Relaxed structures: Mg3NCl2I

In Mg3NCl2I, every Mg atom was replaced by Ni or Cu. Each began in the structure of Mg3NCl2I, and the atoms and the lattice relaxed within its symmetry.

Mg3NCl2I (Pm), relaxed in r2SCAN (our DFT code):
{"group": "Pm", "cell": {"a": 6.51, "b": 3.761, "c": 6.748, "beta": 92.11}, "sites": [["Cl", "1a", 0.6492, 0, 0.0224], ["Cl", "1b", 0.11, 0.5, 0.2022], ["I", "1b", 0.6196, 0.5, 0.4979], ["Mg", "1a", 0.0124, 0, 0.9816], ["Mg", "1a", 0.4342, 0, 0.7347], ["Mg", "1b", 0.0637, 0.5, 0.5978], ["N", "1a", 0.1299, 0, 0.7139]]}

Mg3NCl2I (Pm), relaxed in PBEsol (our DFT code):
{"group": "Pm", "cell": {"a": 6.484, "b": 3.743, "c": 6.713, "beta": 92.17}, "sites": [["Cl", "1a", 0.6479, 0, 0.0278], ["Cl", "1b", 0.1116, 0.5, 0.2027], ["I", "1b", 0.6194, 0.5, 0.4958], ["Mg", "1a", 0.0105, 0, 0.9807], ["Mg", "1a", 0.4356, 0, 0.7362], ["Mg", "1b", 0.0644, 0.5, 0.5949], ["N", "1a", 0.1297, 0, 0.7123]]}

Mg3NCl2I (Pm), relaxed in HSE06 (our DFT code):
{"group": "Pm", "cell": {"a": 6.528, "b": 3.76, "c": 6.775, "beta": 92.21}, "sites": [["Cl", "1a", 0.6505, 0, 0.02], ["Cl", "1b", 0.1076, 0.5, 0.2011], ["I", "1b", 0.6191, 0.5, 0.4994], ["Mg", "1a", 0.0127, 0, 0.9807], ["Mg", "1a", 0.4341, 0, 0.7349], ["Mg", "1b", 0.0644, 0.5, 0.5998], ["N", "1a", 0.1307, 0, 0.7147]]}

Mg3NCl2I (Pm), relaxed in LDA (CP2K):
{"group": "Pm", "cell": {"a": 6.424, "b": 3.722, "c": 6.657, "beta": 92.14}, "sites": [["Cl", "1a", 0.6461, 0, 0.0336], ["Cl", "1b", 0.1201, 0.5, 0.2061], ["I", "1b", 0.6165, 0.5, 0.4859], ["Mg", "1a", 0.0121, 0, 0.9837], ["Mg", "1a", 0.438, 0, 0.7339], ["Mg", "1b", 0.0572, 0.5, 0.5947], ["N", "1a", 0.1291, 0, 0.7127]]}

Ni3NCl2I (Pm), spin-polarized, relaxed in PBEsol (our DFT code):
{"group": "Pm", "cell": {"a": 5.502, "b": 3.495, "c": 6.59, "beta": 90.63}, "sites": [["Cl", "1a", 0.6435, 0, 0.0032], ["Cl", "1b", 0.1348, 0.5, 0.1735], ["I", "1b", 0.6342, 0.5, 0.5129], ["N", "1a", 0.0943, 0, 0.6964], ["Ni", "1a", 0.047, 0, 0.964], ["Ni", "1a", 0.4124, 0, 0.73], ["Ni", "1b", 0.0528, 0.5, 0.6705]]}

Cu3NCl2I (Pm), spin-polarized, relaxed in PBEsol (our DFT code) (doubtful: two programs disagree under PBEsol):
{"group": "Pm", "cell": {"a": 5.751, "b": 3.538, "c": 6.754, "beta": 95.92}, "sites": [["Cl", "1a", 0.6259, 0, 0.9919], ["Cl", "1b", 0.1408, 0.5, 0.1865], ["Cu", "1a", 0.0185, 0, 0.9864], ["Cu", "1a", 0.4237, 0, 0.6925], ["Cu", "1b", 0.053, 0.5, 0.6769], ["I", "1b", 0.6471, 0.5, 0.4873], ["N", "1a", 0.11, 0, 0.7289]]}

Cu3NCl2I (Pm), spin-polarized, relaxed in LDA (CP2K):
{"group": "Pm", "cell": {"a": 5.744, "b": 3.526, "c": 6.512, "beta": 94.98}, "sites": [["Cl", "1a", 0.6272, 0, 0.001], ["Cl", "1b", 0.1428, 0.5, 0.1941], ["Cu", "1a", 0.017, 0, 0.9909], ["Cu", "1a", 0.4243, 0, 0.6966], ["Cu", "1b", 0.0549, 0.5, 0.665], ["I", "1b", 0.6452, 0.5, 0.4799], ["N", "1a", 0.1077, 0, 0.7231]]}
